Relaxed structures: P63mc MgTe(11-20) on Fm-3m MgSe(100)

1 cell of MgTe(11-20) on 4 of MgSe(100), with [1-100] along [011]; the film is strained by +3.7% and −2.3% in the plane and −0.3% along its normal. The learned potential PET-MAD placed the film on the substrate, for up to three pairs of terminations. DFT then relaxed up to 6 Å on each side of the interface, with the rest of the substrate held and the rest of the film rigid, and the same atoms of each slab alone.

The interface (44 Mg, 28 Se and 16 Te atoms), relaxed in r2SCAN+rVV10:
88
Lattice="7.7089 0 0 0 7.7089 0 0 0 50.4" pbc="T T F"
Se 1.933 1.92 7.589
Se 5.788 1.92 7.589
Se 1.933 5.774 7.589
Se 5.788 5.774 7.589
Mg 0.005 3.851 7.803
Mg 3.86 3.851 7.803
Mg 0.005 7.705 7.803
Mg 3.86 7.705 7.803
Mg 1.928 1.928 10.326
Mg 5.783 1.928 10.326
Mg 1.928 5.783 10.326
Mg 5.783 5.783 10.326
Se 3.853 3.852 10.433
Se 7.707 3.852 10.433
Se 3.853 7.706 10.433
Se 7.707 7.706 10.433
Mg 0 0 13.121
Mg 3.854 0 13.121
Se 1.927 1.927 13.121
Se 5.782 1.927 13.121
Mg 0 3.854 13.121
Mg 3.854 3.854 13.121
Se 1.927 5.782 13.121
Se 5.782 5.782 13.121
Se 0 0 15.846
Se 3.854 0 15.846
Mg 1.927 1.927 15.846
Mg 5.782 1.927 15.846
Se 0 3.854 15.846
Se 3.854 3.854 15.846
Mg 1.927 5.782 15.846
Mg 5.782 5.782 15.846
Mg 0 0 18.572
Mg 3.854 0 18.572
Se 1.927 1.927 18.572
Se 5.782 1.927 18.572
Mg 0 3.854 18.572
Mg 3.854 3.854 18.572
Se 1.927 5.782 18.572
Se 5.782 5.782 18.572
Se 0.011 0.017 21.315
Mg 1.96 1.919 21.317
Se 0.015 3.829 21.254
Se 3.84 3.871 21.315
Mg 1.892 5.774 21.318
Se 3.837 7.684 21.254
Mg 5.763 1.928 21.351
Mg 5.797 5.782 21.352
Mg 7.637 3.818 23.817
Mg 3.922 7.672 23.819
Mg 7.668 0.056 24.09
Se 2.035 1.895 24.128
Se 5.774 1.949 24.067
Mg 3.889 3.911 24.091
Se 1.814 5.75 24.127
Se 5.784 5.802 24.068
Mg 2.614 1.558 26.944
Mg 1.239 5.413 26.948
Te 0.254 0.22 27.002
Te 3.599 4.075 27.004
Te 4.28 0.34 28.971
Te 7.28 4.194 28.974
Mg 6.843 1.417 29.2
Mg 4.717 5.271 29.202
Mg 3.167 1.347 31.334
Mg 0.683 5.202 31.337
Te 0.561 0.332 31.353
Te 3.289 4.187 31.354
Te 4.492 0.366 33.619
Mg 7.084 1.393 33.618
Te 7.064 4.222 33.62
Mg 4.477 5.247 33.619
Te 0.637 0.366 35.889
Mg 3.229 1.393 35.888
Te 3.21 4.222 35.89
Mg 0.623 5.247 35.889
Te 4.492 0.366 38.159
Mg 7.084 1.393 38.159
Te 7.064 4.222 38.16
Mg 4.477 5.247 38.16
Te 0.613 0.356 40.432
Te 3.242 4.21 40.435
Mg 3.234 1.346 40.495
Mg 0.618 5.199 40.495
Mg 6.627 1.745 42.144
Mg 4.932 5.597 42.149
Te 4.357 0.454 42.855
Te 7.208 4.309 42.859

The strained slab of P63mc MgTe(11-20) alone (16 Mg and 16 Te atoms), relaxed in r2SCAN+rVV10:
32
Lattice="7.7089 0 0 0 7.7089 0 0 0 30.24" pbc="T T F"
Te 0.502 0.504 7.015
Te 3.357 4.359 7.011
Mg 2.769 1.802 7.745
Mg 1.086 5.653 7.745
Mg 7.071 1.406 9.364
Mg 4.493 5.26 9.363
Te 4.455 0.413 9.465
Te 7.112 4.267 9.465
Te 0.615 0.404 11.695
Te 3.238 4.26 11.692
Mg 3.211 1.428 11.755
Mg 0.639 5.281 11.76
Te 4.49 0.378 13.989
Mg 7.082 1.404 13.988
Te 7.063 4.233 13.99
Mg 4.476 5.258 13.989
Te 0.636 0.378 16.259
Mg 3.228 1.404 16.258
Te 3.208 4.233 16.26
Mg 0.621 5.258 16.259
Te 4.49 0.378 18.529
Mg 7.082 1.404 18.528
Te 7.063 4.233 18.53
Mg 4.476 5.258 18.529
Te 0.611 0.367 20.802
Te 3.241 4.222 20.805
Mg 3.232 1.357 20.865
Mg 0.617 5.211 20.864
Mg 6.626 1.757 22.514
Mg 4.93 5.608 22.519
Te 4.355 0.465 23.225
Te 7.207 4.321 23.229
